Relaxed surfaces of Nd4Bi3Te (I4/mmm)

Miller indices refer to the conventional cell with roughly a = 6.4 Å, c = 12.9 Å. A slab's termination, or an adsorbate's site, needn't be the most stable one. Unless it was free, the lattice is the bulk crystal's, which may come from another functional.

A (001) slab (6 Bi, 8 Nd and 2 Te atoms), relaxed in RPBE with the first 8 atoms held:
16
Lattice="6.5439 0 0 0 6.5439 0 0 0 25.351" pbc="T T F"
Bi 0 0 6.286
Te 3.272 3.272 6.415
Nd 3.272 0 6.68
Nd 0 3.272 6.68
Nd 0 0 9.76
Bi 3.272 0 9.78
Bi 0 3.272 9.78
Nd 3.272 3.272 9.801
Te 0 0 12.983
Bi 3.272 3.272 13.006
Nd 3.272 0 13.071
Nd 0 3.272 13.071
Nd 0 0 16.108
Nd 3.272 3.272 16.15
Bi 3.272 0 16.451
Bi 0 3.272 16.451

A (001) slab with H added as an adsorbate (6 Bi, 1 H, 8 Nd and 2 Te atoms), relaxed in RPBE with the first 8 atoms held:
17
Lattice="6.5439 0 0 0 6.5439 0 0 0 25.351" pbc="T T F"
Bi 3.272 0 6.394
Bi 0 3.272 6.394
Nd 0 0 6.691
Nd 3.272 3.272 6.667
Te 0 0 9.801
Nd 3.272 0 9.801
Nd 0 3.272 9.801
Bi 3.272 3.272 9.801
Bi 3.241 0.017 13.056
Bi 0.017 3.241 13.056
Nd 3.277 3.277 13.068
Nd 6.52 6.52 13.113
Te 3.5 3.5 16.232
Nd 2.982 0.269 16.274
Nd 0.269 2.982 16.274
Bi 6.263 6.263 16.353
H 1.611 1.611 17.457

A (001) slab with H added as an adsorbate (6 Bi, 1 H, 8 Nd and 2 Te atoms), relaxed in RPBE with the first 8 atoms held:
17
Lattice="6.5439 0 0 0 6.5439 0 0 0 25.351" pbc="T T F"
Bi 0 0 6.286
Te 3.272 3.272 6.415
Nd 3.272 0 6.68
Nd 0 3.272 6.68
Nd 0 0 9.76
Bi 3.272 0 9.78
Bi 0 3.272 9.78
Nd 3.272 3.272 9.801
Bi 3.247 3.299 13.03
Te 0.015 6.531 12.998
Nd 3.283 0.018 13.073
Nd 6.529 3.263 13.074
Nd 3.023 3.524 16.227
Nd 0.251 6.297 16.167
Bi 3.537 0.258 16.329
Bi 6.29 3.011 16.329
H 1.615 4.933 17.337

A (001) slab with H added as an adsorbate (6 Bi, 1 H, 8 Nd and 2 Te atoms), relaxed in RPBE with the first 8 atoms held:
17
Lattice="6.5439 0 0 0 6.5439 0 0 0 25.351" pbc="T T F"
Bi 3.272 0 6.394
Bi 0 3.272 6.394
Nd 0 0 6.691
Nd 3.272 3.272 6.667
Te 0 0 9.801
Nd 3.272 0 9.801
Nd 0 3.272 9.801
Bi 3.272 3.272 9.801
Bi 6.533 3.272 13.046
Bi 3.258 6.543 13.045
Nd 6.527 0.001 13.15
Nd 3.248 3.271 13.092
Nd 3.253 6.542 16.195
Te 3.262 3.271 16.377
Nd 6.513 3.275 16.508
Bi 6.518 6.543 16.487
H 0.427 3.259 18.531

A (001) slab with OH added as an adsorbate (6 Bi, 1 H, 8 Nd, 1 O and 2 Te atoms), relaxed in RPBE with the first 8 atoms held:
18
Lattice="6.5439 0 0 0 6.5439 0 0 0 25.351" pbc="T T F"
Bi 3.272 0 6.394
Bi 0 3.272 6.394
Nd 0 0 6.691
Nd 3.272 3.272 6.667
Te 0 0 9.801
Nd 3.272 0 9.801
Nd 0 3.272 9.801
Bi 3.272 3.272 9.801
Bi 0 3.273 13.033
Nd 0 0.001 13.138
Bi 3.272 0.001 13.081
Nd 3.272 3.273 13.077
Nd 0 3.274 16.156
Bi 0 0.002 16.447
Te 3.272 3.273 16.363
Nd 3.272 0.001 16.763
O 3.272 0.004 18.866
H 3.272 0.005 19.83

A (001) slab with OH added as an adsorbate (6 Bi, 1 H, 8 Nd, 1 O and 2 Te atoms), relaxed in RPBE with the first 8 atoms held:
18
Lattice="6.5439 0 0 0 6.5439 0 0 0 25.351" pbc="T T F"
Bi 0 0 6.286
Te 3.272 3.272 6.415
Nd 3.272 0 6.68
Nd 0 3.272 6.68
Nd 0 0 9.76
Bi 3.272 0 9.78
Bi 0 3.272 9.78
Nd 3.272 3.272 9.801
Te 6.543 0 13.027
Bi 3.273 3.272 13.02
Nd 3.271 0 13.117
Nd 0.001 3.272 13.117
Nd 3.275 3.272 16.187
Bi 3.272 0 16.394
Bi 0.003 3.272 16.394
Nd 0 0 16.936
O 0.005 0 19.031
H 0.02 0 19.994

A (001) slab (6 Bi, 8 Nd and 2 Te atoms), relaxed in RPBE with the first 8 atoms held:
16
Lattice="6.5439 0 0 0 6.5439 0 0 0 25.351" pbc="T T F"
Bi 3.272 0 6.394
Bi 0 3.272 6.394
Nd 0 0 6.691
Nd 3.272 3.272 6.667
Te 0 0 9.801
Nd 3.272 0 9.801
Nd 0 3.272 9.801
Bi 3.272 3.272 9.801
Bi 3.272 0 13.023
Bi 0 3.272 13.022
Nd 0 0 13.103
Nd 3.272 3.272 13.071
Nd 3.272 0 16.137
Nd 0 3.272 16.136
Te 3.272 3.272 16.436
Bi 0 0 16.56
